Relaxed surfaces of Bi2MgO4 (R-3m)

Miller indices refer to the conventional cell with roughly a = 3.4 Å, c = 28.2 Å. A slab's termination, or an adsorbate's site, needn't be the most stable one. Unless it was free, the lattice is the bulk crystal's, which may come from another functional.

A (0001) slab (4 Bi, 2 Mg and 8 O atoms), relaxed in r2SCAN+rVV10:
14
Lattice="3.4469 0 0 -1.7234 2.9851 0 0 0 32.0984" pbc="T T F"
O 0 0 7.23
Bi 0 1.99 8.245
O 1.723 0.995 9.963
Mg 0 0 11.042
O 0 1.99 12.122
Bi 1.723 0.995 13.838
O 0 0 14.855
O 0 1.99 17.243
Bi 1.723 0.995 18.26
O 0 0 19.976
Mg 0 1.99 21.056
O 1.723 0.995 22.135
Bi 0 0 23.853
O 0 1.99 24.869

A (0001) slab (6 Bi, 3 Mg and 12 O atoms), relaxed in r2SCAN+rVV10 with the first 7 atoms held:
21
Lattice="3.4469 0 0 -1.7234 2.9851 0 0 0 42.1113" pbc="T T F"
O 0 1.99 17.243
Bi 1.723 0.995 18.26
O 0 0 19.976
Mg 0 1.99 21.056
O 1.723 0.995 22.135
Bi 0 0 23.851
O 0 1.99 24.868
O 0 0 7.23
Bi 0 1.99 8.245
O 1.723 0.995 9.963
Mg 0 0 11.042
O 0 1.99 12.122
Bi 1.723 0.995 13.838
O 0 0 14.855
O 1.723 0.995 27.256
Bi 0 0 28.273
O 0 1.99 29.989
Mg 1.723 0.995 31.069
O 0 0 32.148
Bi 0 1.99 33.866
O 1.723 0.995 34.882
